Relaxed structures: Cc Ga2Se3(010) on Pnma La2TiO5(001)

2 cells of Ga2Se3(010) on 2 of La2TiO5(001), with [101] along [010]; the film is strained by +1.5% and +0.8% in the plane and −0.5% along its normal. The learned potential PET-MAD placed the film on the substrate, for up to three pairs of terminations. DFT then relaxed up to 6 Å on each side of the interface, with the rest of the substrate held and the rest of the film rigid, and the same atoms of each slab alone.

The interface (32 Ga, 32 La, 80 O, 48 Se and 16 Ti atoms), relaxed in r2SCAN+rVV10:
208
Lattice="7.8388 0 0 0 10.9959 0 0 0 60.48" pbc="T T F"
O 2.942 2.511 7.869
O 6.861 2.511 7.869
La 0.976 3.834 8.093
La 4.895 3.834 8.093
O 2.947 8.784 8.436
O 6.867 8.784 8.436
O 2.945 5.235 8.732
O 6.864 5.235 8.732
Ti 0.974 8.959 8.864
Ti 4.893 8.959 8.864
O 0.979 10.551 9.571
O 4.898 10.551 9.571
La 2.939 1.129 9.773
La 6.858 1.129 9.773
O 0.978 2.503 9.999
O 4.897 2.503 9.999
O 0.983 7.912 10.299
O 4.902 7.912 10.299
La 2.944 6.413 10.6
La 6.863 6.413 10.6
O 0.984 5.174 11.386
O 4.904 5.174 11.386
O 2.937 2.94 11.686
O 6.856 2.94 11.686
Ti 0.994 3.421 11.67
Ti 4.913 3.421 11.67
O 2.939 10.926 11.937
O 6.859 10.926 11.937
La 0.98 9.537 12.361
La 4.899 9.537 12.361
O 2.94 8.006 12.675
O 6.86 8.006 12.675
O 0.98 3.003 13.459
O 4.899 3.003 13.459
La 2.939 1.494 13.764
La 6.859 1.494 13.764
O 0.98 0.092 14.232
O 4.899 0.092 14.232
Ti 2.939 7.625 14.523
Ti 6.859 7.625 14.523
O 0.98 8.112 14.485
O 4.899 8.112 14.485
O 2.939 5.906 15.002
O 6.859 5.906 15.002
La 0.98 4.445 15.51
La 4.899 4.445 15.51
O 2.939 3.089 15.672
O 6.859 3.089 15.672
O 2.939 8.587 16.153
O 6.859 8.587 16.153
La 0.98 9.943 16.316
La 4.899 9.943 16.316
O 2.939 0.408 16.823
O 6.859 0.408 16.823
Ti 2.939 2.127 17.302
Ti 6.859 2.127 17.302
O 0.98 2.614 17.34
O 4.899 2.614 17.34
O 0.98 5.59 17.594
O 4.899 5.59 17.594
La 2.939 6.992 18.061
La 6.859 6.992 18.061
O 0.98 8.501 18.367
O 4.899 8.501 18.367
O 2.939 2.495 19.148
O 6.859 2.495 19.148
La 0.98 4.004 19.453
La 4.899 4.004 19.453
O 2.939 5.406 19.921
O 6.859 5.406 19.921
O 2.939 8.382 20.174
O 6.859 8.382 20.174
Ti 0.98 8.868 20.212
Ti 4.899 8.868 20.212
O 0.98 10.588 20.691
O 4.899 10.588 20.691
La 2.939 1.053 21.199
La 6.859 1.053 21.199
O 0.98 2.409 21.361
O 4.899 2.409 21.361
O 0.98 7.906 21.842
O 4.899 7.906 21.842
La 2.939 6.551 22.004
La 6.859 6.551 22.004
O 0.98 5.09 22.512
O 4.899 5.09 22.512
O 2.939 2.884 23.029
O 6.859 2.884 23.029
Ti 0.98 3.371 22.991
Ti 4.899 3.371 22.991
O 2.939 10.904 23.283
O 6.859 10.904 23.283
La 0.98 9.502 23.75
La 4.899 9.502 23.75
O 2.939 7.993 24.056
O 6.859 7.993 24.056
O 4.902 2.973 24.846
O 0.974 2.974 24.863
La 6.841 1.449 25.196
La 2.953 1.453 25.191
O 4.899 0.028 25.559
O 0.981 0.091 25.575
Ti 2.885 7.551 25.838
Ti 6.863 7.556 25.839
O 0.98 8.126 25.8
O 4.898 7.884 25.86
O 2.819 5.784 26.069
O 6.944 5.794 26.116
La 4.88 4.689 26.682
La 0.968 4.447 26.987
O 3.051 3.101 27.355
O 6.716 3.129 27.438
O 2.909 8.522 27.474
O 6.886 8.537 27.459
La 0.982 9.886 27.625
O 6.822 0.507 27.838
La 4.898 9.806 27.756
O 2.998 0.49 27.874
O 4.857 5.723 28.62
O 0.976 5.928 28.586
Ti 2.909 1.997 28.754
Ti 6.946 1.971 28.782
O 0.977 2.183 28.97
La 6.774 6.98 29.344
La 3.002 7.015 29.392
O 4.901 8.33 29.488
O 4.782 2.265 29.562
O 0.934 8.521 29.671
Se 6.712 10.745 31.048
Ga 4.779 3.322 31.133
Se 2.685 4.455 31.183
Ga 0.871 9.45 31.225
Se 2.984 10.526 31.228
Se 6.875 4.472 31.266
Se 0.858 7.506 32.991
Se 4.746 7.459 32.971
Ga 2.784 5.893 33.125
Ga 6.743 6.016 33.121
Se 0.852 2.092 33.168
Ga 6.674 0.637 33.251
Ga 2.867 0.72 33.25
Se 4.791 2.187 33.348
Ga 4.891 8.935 35.03
Se 6.891 10.134 35.047
Ga 1.002 3.505 35.121
Se 2.747 10.165 35.13
Se 6.66 4.687 35.156
Se 2.897 4.86 35.216
Ga 2.938 0.726 37.048
Se 0.785 1.934 36.98
Se 4.913 1.977 37.004
Ga 6.857 6.224 37.048
Se 4.704 7.432 36.98
Se 0.994 7.475 37.004
Ga 4.757 3.316 38.924
Se 2.802 4.814 38.858
Ga 0.838 8.814 38.924
Se 6.722 10.312 38.858
Ga 0.838 3.319 39.002
Ga 4.758 8.816 39.002
Se 6.721 4.814 39.068
Se 2.801 10.312 39.068
Ga 6.857 0.725 40.876
Se 4.704 1.933 40.947
Se 0.99 1.981 40.923
Ga 2.938 6.223 40.876
Se 0.784 7.431 40.947
Se 4.909 7.479 40.923
Se 2.745 4.683 42.782
Se 6.873 4.726 42.807
Se 2.953 10.224 42.807
Se 6.664 10.181 42.782
Ga 4.898 3.475 42.851
Ga 0.979 8.973 42.851
Ga 2.797 0.567 44.726
Se 0.843 2.065 44.66
Ga 6.717 6.065 44.726
Se 4.762 7.563 44.66
Ga 6.717 0.57 44.804
Ga 2.798 6.067 44.804
Se 4.761 2.065 44.87
Se 0.842 7.563 44.87
Ga 0.978 3.474 46.678
Se 2.949 4.73 46.725
Se 6.663 4.682 46.749
Ga 4.897 8.972 46.678
Se 2.744 10.18 46.749
Se 6.869 10.228 46.725
Se 0.785 1.926 48.574
Se 4.886 2.013 48.588
Se 4.704 7.424 48.574
Se 0.967 7.511 48.588
Ga 2.947 0.71 48.673
Ga 6.866 6.208 48.673
Se 2.805 4.771 50.413
Se 6.724 10.269 50.413
Ga 4.753 3.243 50.592
Ga 0.827 3.341 50.577
Ga 0.833 8.741 50.592
Ga 4.747 8.839 50.577
Se 6.707 4.795 50.678
Se 2.788 10.293 50.678
Ga 6.694 1.052 52.031
Ga 2.774 6.55 52.031
Se 0.941 1.954 52.491
Se 4.86 7.452 52.491
Se 4.701 2.034 52.644
Se 0.781 7.532 52.644

The strained slab of Cc Ga2Se3(010) alone (32 Ga and 48 Se atoms), relaxed in r2SCAN+rVV10:
80
Lattice="7.8388 0 0 0 10.9959 0 0 0 35.84" pbc="T T F"
Se 2.712 4.808 7.138
Se 6.63 10.306 7.14
Se 6.795 4.713 7.295
Se 2.877 10.209 7.296
Ga 4.702 3.82 7.754
Ga 0.782 9.318 7.754
Se 0.807 2.069 9.104
Se 4.725 7.567 9.104
Ga 6.686 0.518 9.195
Ga 2.763 0.61 9.205
Ga 2.767 6.015 9.194
Ga 6.681 6.109 9.204
Se 4.739 2.041 9.371
Se 0.82 7.539 9.371
Ga 0.964 3.477 11.113
Ga 4.883 8.975 11.113
Se 6.644 4.696 11.209
Se 2.901 4.784 11.198
Se 2.725 10.194 11.21
Se 6.82 10.282 11.2
Se 0.765 1.953 13.038
Se 4.685 7.451 13.038
Ga 2.918 0.745 13.107
Se 4.893 1.996 13.063
Ga 6.838 6.243 13.107
Se 0.974 7.494 13.063
Se 2.783 4.833 14.916
Se 6.702 10.331 14.916
Ga 4.737 3.335 14.982
Ga 0.818 8.833 14.982
Ga 0.819 3.337 15.06
Se 6.701 4.833 15.126
Ga 4.738 8.835 15.06
Se 2.781 10.331 15.126
Ga 6.837 0.743 16.935
Ga 2.918 6.241 16.935
Se 0.97 2 16.982
Se 4.684 1.952 17.006
Se 0.765 7.449 17.006
Se 4.889 7.498 16.982
Se 2.725 4.702 18.84
Se 6.644 10.2 18.84
Ga 4.878 3.494 18.909
Se 6.853 4.745 18.865
Ga 0.959 8.992 18.909
Se 2.934 10.243 18.865
Se 0.823 2.084 20.718
Se 4.742 7.582 20.718
Ga 2.778 0.586 20.785
Ga 6.697 6.084 20.785
Ga 6.698 0.588 20.863
Se 4.741 2.084 20.928
Ga 2.778 6.086 20.863
Se 0.822 7.582 20.928
Ga 0.958 3.492 22.737
Ga 4.878 8.99 22.737
Se 2.929 4.749 22.784
Se 6.644 4.7 22.808
Se 2.724 10.198 22.808
Se 6.849 10.247 22.784
Se 0.765 1.944 24.632
Se 4.866 2.032 24.647
Se 4.685 7.442 24.632
Se 0.947 7.529 24.647
Ga 2.927 0.729 24.731
Ga 6.847 6.227 24.731
Se 2.785 4.79 26.471
Se 6.705 10.288 26.471
Ga 4.733 3.262 26.65
Ga 0.808 3.36 26.635
Ga 0.813 8.76 26.65
Ga 4.727 8.858 26.635
Se 6.688 4.814 26.737
Se 2.768 10.312 26.737
Ga 6.674 1.071 28.089
Ga 2.755 6.569 28.089
Se 0.921 1.973 28.549
Se 4.84 7.471 28.549
Se 4.681 2.053 28.702
Se 0.761 7.551 28.702

The interface (32 Ga, 32 La, 80 O, 48 Se and 16 Ti atoms), relaxed in r2SCAN+rVV10:
208
Lattice="7.8388 0 0 0 10.9959 0 0 0 60.48" pbc="T T F"
La 2.939 7.465 6.808
La 6.859 7.465 6.808
O 0.976 6.422 7.149
O 4.895 6.422 7.149
O 0.981 9.132 7.311
O 4.9 9.132 7.311
O 2.94 8.225 9.038
O 6.86 8.225 9.038
Ti 0.977 8.872 9.075
Ti 4.897 8.872 9.075
O 0.979 10.458 9.902
O 4.899 10.458 9.902
La 2.939 1.049 10.116
La 6.858 1.049 10.116
O 0.979 2.314 10.225
O 4.898 2.314 10.225
O 0.981 7.804 10.755
O 4.9 7.804 10.755
La 2.941 6.545 10.931
La 6.86 6.545 10.931
O 0.983 5.094 11.488
O 4.902 5.094 11.488
Ti 0.985 3.352 11.79
Ti 4.905 3.352 11.79
O 2.938 2.851 11.858
O 6.858 2.851 11.858
O 2.939 10.923 12.116
O 6.858 10.923 12.116
La 0.98 9.512 12.513
La 4.899 9.512 12.513
O 2.939 7.957 12.854
O 6.859 7.957 12.854
O 0.98 3.003 13.649
O 4.899 3.003 13.649
La 2.939 1.494 13.955
La 6.859 1.494 13.955
O 0.98 0.092 14.422
O 4.899 0.092 14.422
Ti 2.939 7.625 14.714
Ti 6.859 7.625 14.714
O 0.98 8.112 14.676
O 4.899 8.112 14.676
O 2.939 5.906 15.193
O 6.859 5.906 15.193
La 0.98 4.445 15.7
La 4.899 4.445 15.7
O 2.939 3.089 15.863
O 6.859 3.089 15.863
O 2.939 8.587 16.344
O 6.859 8.587 16.344
La 0.98 9.943 16.506
La 4.899 9.943 16.506
O 2.939 0.408 17.014
O 6.859 0.408 17.014
Ti 2.939 2.127 17.493
Ti 6.859 2.127 17.493
O 0.98 2.614 17.531
O 4.899 2.614 17.531
O 0.98 5.59 17.784
O 4.899 5.59 17.784
La 2.939 6.992 18.252
La 6.859 6.992 18.252
O 0.98 8.501 18.557
O 4.899 8.501 18.557
O 2.939 2.495 19.338
O 6.859 2.495 19.338
La 0.98 4.004 19.644
La 4.899 4.004 19.644
O 2.939 5.406 20.111
O 6.859 5.406 20.111
O 2.939 8.382 20.365
O 6.859 8.382 20.365
Ti 0.98 8.868 20.403
Ti 4.899 8.868 20.403
O 0.98 10.588 20.882
O 4.899 10.588 20.882
La 2.939 1.053 21.389
La 6.859 1.053 21.389
O 0.98 2.409 21.552
O 4.899 2.409 21.552
O 0.98 7.906 22.033
O 4.899 7.906 22.033
La 2.939 6.551 22.195
La 6.859 6.551 22.195
O 0.98 5.09 22.703
O 4.899 5.09 22.703
O 2.939 2.884 23.22
O 6.859 2.884 23.22
Ti 0.98 3.371 23.182
Ti 4.899 3.371 23.182
O 2.939 10.904 23.473
O 6.859 10.904 23.473
La 0.98 9.502 23.941
La 4.899 9.502 23.941
O 2.939 7.993 24.246
O 6.859 7.993 24.246
O 0.973 3.046 25.046
O 4.907 3.045 25.046
La 6.86 1.499 25.331
La 2.939 1.478 25.368
O 0.96 0.078 25.775
O 4.919 0.074 25.774
O 0.981 8.11 26.049
Ti 2.938 7.624 26.104
Ti 6.862 7.617 26.114
O 4.897 8.103 26.052
O 2.936 5.868 26.414
O 6.863 5.867 26.45
La 1.01 4.456 27.024
La 4.873 4.458 26.991
O 2.937 3.147 27.088
O 6.863 3.161 27.165
O 2.934 8.643 27.691
O 6.862 8.628 27.705
La 0.987 9.936 27.763
La 4.89 9.924 27.764
O 2.947 0.527 28.032
O 6.847 0.44 28.158
Ti 6.854 2.116 28.749
Ti 2.942 2.185 28.776
O 0.956 2.574 28.787
O 4.919 2.625 28.774
O 2.911 4.341 29.698
O 6.904 4.979 30.088
O 2.965 1.997 30.616
O 6.839 2.347 30.576
La 1.082 3.5 30.928
La 4.787 3.54 30.91
Ga 6.885 6.296 31.261
Se 4.706 6.811 31.904
Se 1.215 6.691 32.047
Se 0.811 0.451 32.317
Se 5.042 0.469 32.432
Ga 2.91 10.683 32.899
Se 6.881 3.494 34.035
Se 2.91 3.352 34.112
Ga 4.889 7.471 34.206
Ga 0.972 7.585 34.244
Se 6.838 8.996 34.195
Ga 0.792 1.855 34.279
Ga 5.04 1.99 34.271
Se 2.955 8.967 34.593
Ga 3.054 4.85 36.102
Se 5.064 6.034 36.061
Se 4.827 0.58 36.241
Se 0.896 6.058 36.161
Ga 7 10.383 36.2
Se 1.083 0.7 36.298
Ga 5.023 2.107 38.12
Se 2.87 3.315 38.051
Se 6.998 3.358 38.076
Ga 1.104 7.605 38.12
Se 6.789 8.813 38.051
Se 3.078 8.856 38.076
Se 0.968 0.697 39.929
Se 4.887 6.195 39.929
Ga 6.842 4.697 39.995
Ga 2.922 10.195 39.995
Se 4.886 0.697 40.139
Ga 2.923 4.699 40.073
Se 0.967 6.194 40.139
Ga 6.842 10.197 40.073
Ga 1.103 2.105 41.947
Ga 5.023 7.603 41.947
Se 6.789 3.313 42.018
Se 3.074 3.362 41.994
Se 2.869 8.811 42.018
Se 6.994 8.86 41.994
Se 0.91 0.566 43.853
Se 5.038 0.609 43.878
Ga 6.983 4.856 43.922
Se 1.119 6.107 43.878
Se 4.83 6.064 43.853
Ga 3.063 10.354 43.922
Se 2.928 3.446 45.731
Se 6.847 8.944 45.731
Ga 4.882 1.948 45.797
Ga 0.963 7.446 45.797
Ga 0.963 1.95 45.875
Se 6.846 3.445 45.941
Ga 4.883 7.448 45.875
Se 2.926 8.943 45.941
Ga 3.063 4.854 47.75
Ga 6.982 10.352 47.75
Se 1.115 0.613 47.797
Se 4.829 0.564 47.82
Se 0.91 6.062 47.82
Se 5.034 6.111 47.797
Se 2.87 3.306 49.645
Se 6.789 8.804 49.645
Ga 5.032 2.091 49.744
Se 6.971 3.393 49.66
Ga 1.112 7.589 49.744
Se 3.052 8.891 49.66
Se 0.97 0.654 51.484
Se 4.89 6.152 51.484
Ga 2.912 4.722 51.648
Ga 6.832 10.22 51.648
Se 4.873 0.678 51.75
Ga 6.837 4.624 51.663
Se 0.953 6.176 51.75
Ga 2.918 10.122 51.663
Ga 0.94 2.432 53.102
Ga 4.859 7.93 53.102
Se 3.025 3.335 53.562
Se 6.945 8.833 53.562
Se 6.785 3.415 53.715
Se 2.866 8.913 53.715

The interface (32 Ga, 32 La, 80 O, 48 Se and 16 Ti atoms), relaxed in r2SCAN+rVV10:
208
Lattice="7.8388 0 0 0 10.9959 0 0 0 60.48" pbc="T T F"
La 2.944 6.976 6.84
La 6.864 6.976 6.84
O 0.983 8.088 6.927
O 4.902 8.088 6.927
O 2.899 5.631 8.412
O 6.819 5.631 8.412
O 2.946 8.518 8.62
O 6.866 8.518 8.62
Ti 0.978 8.883 8.746
Ti 4.897 8.883 8.746
O 0.981 10.592 9.18
O 4.901 10.592 9.18
La 2.938 1.161 9.769
La 6.858 1.161 9.769
O 0.978 2.38 9.946
O 4.898 2.38 9.946
O 0.983 7.931 10.319
O 4.902 7.931 10.319
La 2.94 6.422 10.536
La 6.859 6.422 10.536
O 0.98 5.184 11.317
O 4.899 5.184 11.317
Ti 0.984 3.417 11.511
Ti 4.904 3.417 11.511
O 2.939 2.945 11.56
O 6.858 2.945 11.56
O 2.939 10.953 11.739
O 6.858 10.953 11.739
La 0.98 9.495 12.247
La 4.899 9.495 12.247
O 2.94 8.036 12.569
O 6.859 8.036 12.569
O 0.98 3.003 13.335
O 4.899 3.003 13.335
La 2.939 1.494 13.641
La 6.859 1.494 13.641
O 0.98 0.092 14.108
O 4.899 0.092 14.108
Ti 2.939 7.625 14.4
Ti 6.859 7.625 14.4
O 0.98 8.112 14.361
O 4.899 8.112 14.361
O 2.939 5.906 14.879
O 6.859 5.906 14.879
La 0.98 4.445 15.386
La 4.899 4.445 15.386
O 2.939 3.089 15.549
O 6.859 3.089 15.549
O 2.939 8.587 16.03
O 6.859 8.587 16.03
La 0.98 9.943 16.192
La 4.899 9.943 16.192
O 2.939 0.408 16.7
O 6.859 0.408 16.7
Ti 2.939 2.127 17.178
Ti 6.859 2.127 17.178
O 0.98 2.614 17.217
O 4.899 2.614 17.217
O 0.98 5.59 17.47
O 4.899 5.59 17.47
La 2.939 6.992 17.938
La 6.859 6.992 17.938
O 0.98 8.501 18.243
O 4.899 8.501 18.243
O 2.939 2.495 19.024
O 6.859 2.495 19.024
La 0.98 4.004 19.33
La 4.899 4.004 19.33
O 2.939 5.406 19.797
O 6.859 5.406 19.797
O 2.939 8.382 20.05
O 6.859 8.382 20.05
Ti 0.98 8.868 20.089
Ti 4.899 8.868 20.089
O 0.98 10.588 20.567
O 4.899 10.588 20.567
La 2.939 1.053 21.075
La 6.859 1.053 21.075
O 0.98 2.409 21.238
O 4.899 2.409 21.238
O 0.98 7.906 21.719
O 4.899 7.906 21.719
La 2.939 6.551 21.881
La 6.859 6.551 21.881
O 0.98 5.09 22.389
O 4.899 5.09 22.389
O 2.939 2.884 22.906
O 6.859 2.884 22.906
Ti 0.98 3.371 22.868
Ti 4.899 3.371 22.868
O 2.939 10.904 23.159
O 6.859 10.904 23.159
La 0.98 9.502 23.627
La 4.899 9.502 23.627
O 2.939 7.993 23.932
O 6.859 7.993 23.932
O 0.974 3.049 24.734
O 4.907 2.987 24.705
La 2.947 1.49 25.016
La 6.852 1.523 25.008
O 0.955 0.113 25.5
O 4.915 0.053 25.486
O 4.891 8.014 25.749
O 0.979 8.15 25.705
Ti 2.923 7.622 25.791
Ti 6.9 7.601 25.773
O 6.989 5.832 26.001
O 2.858 5.86 26.096
La 4.925 4.609 26.676
O 2.877 3.063 26.826
La 1.022 4.461 26.783
O 6.897 3.09 26.944
O 6.882 8.659 27.337
O 2.896 8.669 27.36
La 4.896 9.869 27.469
La 0.954 9.985 27.484
O 2.97 0.487 27.92
O 6.73 0.417 28.149
Ti 2.942 2.188 28.448
Ti 6.78 2.163 28.538
O 4.814 2.614 28.506
O 0.918 2.306 28.697
O 5.454 5.433 28.682
O 2.466 4.369 29.286
O 6.76 3.013 30.264
La 4.717 4.302 30.257
O 3.09 2.137 30.536
La 1.063 3.486 30.746
Ga 3.215 0.897 31.797
Se 1.013 0.232 32.153
Se 5.386 0.408 32.37
Se 1.159 6.398 32.459
Se 4.904 6.592 32.496
Ga 6.99 7.387 33.053
Se 3.069 3.506 33.977
Se 6.955 3.554 34.244
Ga 1.191 4.92 34.397
Ga 4.892 5.038 34.383
Se 3.053 8.951 34.372
Ga 5.05 10.342 34.442
Ga 1.128 10.515 34.424
Se 7.055 8.969 34.815
Se 1.282 0.94 36.283
Ga 7.098 2.107 36.261
Se 4.951 0.87 36.356
Se 5.121 6.192 36.423
Se 1.053 6.335 36.38
Ga 3.22 7.538 36.359
Se 3.204 3.566 38.244
Se 6.915 3.609 38.22
Se 2.995 9.107 38.22
Se 7.123 9.064 38.244
Ga 1.229 4.817 38.288
Ga 5.149 10.315 38.288
Se 1.093 0.729 40.098
Se 5.013 6.227 40.098
Ga 3.048 2.227 40.164
Ga 6.968 2.225 40.242
Ga 3.049 7.723 40.242
Ga 6.967 7.725 40.164
Se 5.012 0.729 40.308
Se 1.092 6.227 40.308
Ga 5.148 4.818 42.116
Ga 1.229 10.316 42.116
Se 2.995 3.61 42.187
Se 7.119 3.562 42.163
Se 3.2 9.06 42.163
Se 6.914 9.108 42.187
Se 5.163 0.817 44.047
Se 1.036 0.86 44.022
Se 1.244 6.315 44.047
Se 4.955 6.358 44.022
Ga 3.189 2.068 44.09
Ga 7.108 7.566 44.09
Se 6.972 3.478 45.9
Se 3.053 8.976 45.9
Ga 1.088 4.976 45.966
Ga 5.008 4.974 46.044
Ga 1.089 10.472 46.044
Ga 5.008 10.474 45.966
Se 3.052 3.478 46.11
Se 6.971 8.976 46.11
Ga 7.108 2.07 47.918
Ga 3.188 7.567 47.918
Se 1.24 0.813 47.965
Se 4.955 0.861 47.989
Se 5.16 6.311 47.965
Se 1.035 6.359 47.989
Se 3.177 3.53 49.828
Se 6.915 3.617 49.814
Se 7.096 9.028 49.828
Se 2.995 9.115 49.814
Ga 1.238 4.833 49.913
Ga 5.157 10.331 49.913
Se 1.096 0.772 51.653
Se 5.015 6.27 51.653
Ga 6.957 2.202 51.816
Ga 3.043 2.3 51.831
Ga 3.038 7.7 51.816
Ga 6.963 7.798 51.831
Se 4.998 0.748 51.918
Se 1.079 6.246 51.918
Ga 4.984 4.491 53.27
Ga 1.065 9.989 53.27
Se 7.07 3.589 53.73
Se 3.151 9.087 53.73
Se 2.991 3.509 53.884
Se 6.911 9.007 53.884
